Relaxed surfaces of NbAlMn2C2 (P63/mmc)

Miller indices refer to the conventional cell with roughly a = 3.0 Å, c = 17.3 Å. A slab's termination, or an adsorbate's site, needn't be the most stable one. Unless it was free, the lattice is the bulk crystal's, which may come from another functional.

A (10-10) slab (8 Al, 16 C, 16 Mn and 8 Nb atoms), relaxed in PBEsol:
48
Lattice="2.973 0 0 0 17.3189 0 0 0 27.6534" pbc="T T F"
Al 0 4.329 7.818
Mn 1.486 2.351 8.622
Mn 1.486 6.308 8.622
C 0 1.262 9.044
C 0 7.397 9.045
Nb 1.486 8.7 10.008
Nb 1.486 17.278 10.008
Al 1.486 4.329 10.275
Mn 0 2.23 10.837
Mn 0 6.428 10.837
C 0 10.135 10.797
C 0 15.843 10.797
C 1.486 1.33 11.653
C 1.486 7.329 11.654
Mn 1.486 10.9 11.73
Mn 1.486 15.079 11.73
Al 0 12.989 12.431
Nb 0 8.68 12.552
Nb 0 17.298 12.552
Al 0 4.329 12.669
Mn 1.486 2.238 13.341
Mn 1.486 6.421 13.342
C 1.486 10.089 13.41
C 1.486 15.889 13.411
C 0 1.429 14.243
C 0 7.23 14.243
Mn 0 10.898 14.311
Mn 0 15.081 14.312
Al 1.486 12.989 14.984
Nb 1.486 0.021 15.102
Nb 1.486 8.639 15.102
Al 1.486 4.33 15.222
Mn 0 2.24 15.923
Mn 0 6.419 15.924
C 0 9.99 16
C 0 15.989 16
Mn 1.486 10.891 16.817
Mn 1.486 15.088 16.817
C 1.486 1.476 16.857
C 1.486 7.184 16.857
Al 0 12.99 17.378
Nb 0 0.041 17.646
Nb 0 8.619 17.646
C 1.486 9.922 18.609
C 1.486 16.057 18.609
Mn 0 11.01 19.031
Mn 0 14.968 19.032
Al 1.486 12.99 19.836

A (0001) slab (2 Al, 4 C, 4 Mn and 2 Nb atoms, net moment 0.6 μB), relaxed in PBEsol with the first 5 atoms held:
12
Lattice="2.973 0 0 -1.4865 2.5747 0 0 0 30.0322" pbc="T T F"
Mn 0 1.716 11.916
Al 0 0 13.983
Mn 0 1.716 16.049
C 1.486 0.858 16.901
Nb 0 0 18.312
Mn 1.486 0.858 7.415
C 0 1.716 8.202
Nb 0 0 9.665
C 1.486 0.858 11.066
C 0 1.716 19.723
Mn 1.486 0.858 20.587
Al 0 0 22.668

A (10-11) slab (10 Al, 20 C, 20 Mn and 10 Nb atoms, net moment 0.1 μB), relaxed in PBEsol with the first 33 atoms held:
60
Lattice="2.973 0 0 1.4865 17.5092 0 0 0 30.1807" pbc="T T F"
C 2.973 9.457 11.63
Nb 1.486 16.752 11.847
C 1.486 6.538 12.064
Al 2.973 3.525 12.483
C 2.973 15.23 12.488
Mn 1.486 10.173 12.604
Mn 1.486 1.355 13.028
Nb 2.973 7.808 13.12
Mn 1.486 14.261 13.212
Mn 1.486 5.443 13.636
C 2.973 0.386 13.752
Al 2.973 12.091 13.757
C 1.486 9.078 14.176
Nb 2.973 16.373 14.393
C 2.973 6.16 14.61
Al 1.486 3.147 15.03
C 1.486 14.851 15.035
Mn 2.973 9.794 15.151
Mn 2.973 0.976 15.575
Nb 1.486 7.43 15.667
Mn 2.973 13.883 15.758
Mn 2.973 5.065 16.183
C 1.486 0.008 16.299
Al 1.486 11.712 16.303
C 2.973 8.699 16.723
Nb 1.486 15.995 16.94
C 1.486 5.781 17.157
Al 2.973 2.768 17.577
C 2.973 14.473 17.581
Mn 1.486 9.416 17.697
Mn 1.486 0.598 18.122
Nb 2.973 7.051 18.213
Mn 1.486 13.504 18.305
Al 2.973 4.213 7.75
Mn 1.486 2.09 8.222
C 2.973 0.955 8.548
Mn 1.486 6.03 8.876
Nb 2.973 17.059 9.345
C 2.973 7.031 9.466
C 1.486 15.515 9.929
Al 1.486 3.837 10.145
Mn 2.973 1.683 10.459
Nb 1.486 8.165 10.625
Mn 2.973 14.594 10.729
Mn 2.973 5.81 11.104
C 1.486 0.713 11.176
Al 1.486 12.454 11.338
Mn 1.486 4.717 18.69
Al 2.973 11.319 18.74
C 1.486 17.183 18.9
C 1.486 8.279 19.276
Nb 2.973 15.629 19.436
C 2.973 5.336 19.72
Mn 2.973 9.008 20.246
C 1.486 14.225 20.221
Mn 2.973 13.099 20.541
Nb 1.486 6.647 20.704
Al 1.486 11.073 21.198
C 2.973 7.777 21.877
Mn 1.486 8.816 22.375

A (20-21) slab (16 Al, 32 C, 32 Mn and 16 Nb atoms, net moment 1.7 μB), relaxed in PBEsol with the first 49 atoms held:
96
Lattice="2.973 0 0 1.4865 34.7333 0 0 0 28.5346" pbc="T T F"
C 2.973 15.609 11.672
C 1.486 6.91 11.886
Mn 2.973 19.274 11.944
Al 1.486 30.034 11.883
Mn 1.486 10.574 12.158
Nb 1.486 34.352 12.204
Mn 2.973 23.396 12.25
Al 2.973 3.936 12.525
Mn 1.486 14.696 12.464
C 2.973 27.06 12.523
C 1.486 18.361 12.737
Nb 2.973 8.254 12.846
C 2.973 32.88 12.955
Mn 1.486 1.811 13.228
Al 2.973 12.572 13.167
C 1.486 24.181 13.169
Mn 1.486 27.846 13.442
Mn 1.486 5.933 13.534
Nb 2.973 16.89 13.488
Mn 1.486 31.968 13.748
C 1.486 9.598 13.807
Al 2.973 21.207 13.809
C 2.973 0.899 14.021
Nb 2.973 25.525 14.13
C 1.486 15.418 14.239
C 2.973 6.719 14.453
Mn 1.486 19.083 14.512
Al 2.973 29.843 14.451
Mn 2.973 10.383 14.726
Mn 1.486 23.205 14.818
Nb 2.973 34.161 14.772
Mn 2.973 14.505 15.032
Al 1.486 3.745 15.093
C 1.486 26.869 15.09
C 2.973 18.17 15.304
Nb 1.486 8.063 15.414
C 1.486 32.69 15.523
Al 1.486 12.381 15.735
C 2.973 23.99 15.737
Mn 2.973 1.621 15.795
Mn 2.973 27.655 16.009
Mn 2.973 5.743 16.102
Nb 1.486 16.699 16.056
Mn 2.973 31.777 16.316
C 2.973 9.407 16.374
Al 1.486 21.016 16.377
C 1.486 0.708 16.588
Nb 1.486 25.334 16.698
C 2.973 15.228 16.807
Al 2.973 4.244 7.746
Mn 1.486 2.24 8.453
Mn 1.486 6.204 8.691
C 2.973 1.134 8.802
Al 2.973 21.59 9.019
C 2.973 7.241 9.253
Mn 1.486 19.531 9.682
Nb 2.973 34.501 9.678
Mn 1.486 23.461 10.02
C 2.973 18.427 10.079
Al 1.486 4.092 10.177
Nb 1.486 8.44 10.327
C 1.486 33.011 10.359
C 2.973 24.497 10.536
Mn 2.973 1.965 10.665
Mn 2.973 6.127 10.972
Nb 1.486 17.092 10.975
C 2.973 9.837 11.189
Mn 2.973 32.136 11.227
C 1.486 1.033 11.433
Al 1.486 21.382 11.457
Nb 1.486 25.705 11.615
Al 1.486 29.627 16.902
Mn 2.973 18.858 17.041
C 1.486 6.476 17.07
Mn 1.486 10.179 17.292
Mn 2.973 23.037 17.34
Nb 1.486 33.963 17.285
Mn 1.486 14.321 17.588
C 2.973 26.633 17.666
Nb 2.973 7.871 17.932
C 1.486 18.013 17.911
Al 2.973 12.203 18.086
C 2.973 32.629 18.177
C 1.486 23.732 18.323
Nb 2.973 16.511 18.573
Mn 1.486 27.433 18.577
Mn 1.486 31.531 18.58
C 1.486 9.063 19.011
Nb 2.973 25.108 19.208
C 1.486 15.149 19.449
Al 2.973 29.557 19.372
Mn 2.973 10.097 19.58
Mn 2.973 14.047 19.8
C 1.486 26.321 20.294
Al 1.486 12.057 20.522
Mn 2.973 27.393 20.715

A (10-12) slab (10 Al, 20 C, 20 Mn and 10 Nb atoms, net moment 1.9 μB), relaxed in PBEsol:
60
Lattice="2.973 0 0 0 18.0682 0 0 0 29.2321" pbc="T T F"
Mn 1.486 5.581 7.773
C 0 6.549 8.393
Al 1.486 3.196 8.651
Mn 0 1.089 8.992
C 1.486 17.989 9.133
Nb 1.486 7.533 9.695
Nb 0 16.472 9.703
Mn 0 5.131 9.865
C 1.486 14.861 10.073
Mn 0 13.843 10.747
C 0 8.718 10.806
C 1.486 5.764 10.913
Al 0 2.635 11.04
Mn 1.486 0.386 11.124
Al 1.486 11.668 11.053
C 0 17.354 11.651
Mn 1.486 9.238 11.884
Nb 1.486 15.797 12.145
Nb 0 6.847 12.151
Mn 1.486 4.456 12.313
C 0 14.223 12.584
Mn 1.486 13.185 13.221
Al 1.486 1.915 13.39
C 0 4.986 13.394
C 1.486 7.96 13.352
Al 0 10.965 13.4
Mn 0 17.756 13.526
C 1.486 16.723 14.146
Mn 0 8.517 14.423
Nb 1.486 6.099 14.616
Nb 0 15.133 14.616
Mn 0 3.681 14.809
C 1.486 13.543 15.086
Mn 0 12.51 15.706
Al 0 1.233 15.832
C 0 7.212 15.838
Al 1.486 10.283 15.842
C 1.486 4.238 15.88
Mn 1.486 17.081 16.011
C 0 16.043 16.648
Mn 1.486 7.742 16.919
Nb 0 5.351 17.081
Nb 1.486 14.469 17.087
Mn 1.486 2.96 17.348
C 0 12.912 17.581
Mn 1.486 11.812 18.108
Al 1.486 0.53 18.18
Al 0 9.563 18.192
C 1.486 6.434 18.319
C 0 3.48 18.426
Mn 0 16.423 18.485
C 1.486 15.405 19.159
Mn 0 7.067 19.367
Nb 1.486 4.665 19.537
Nb 0 13.794 19.529
C 1.486 12.277 20.099
Mn 0 11.109 20.24
Al 1.486 9.002 20.582
C 0 5.649 20.839
Mn 1.486 6.617 21.459
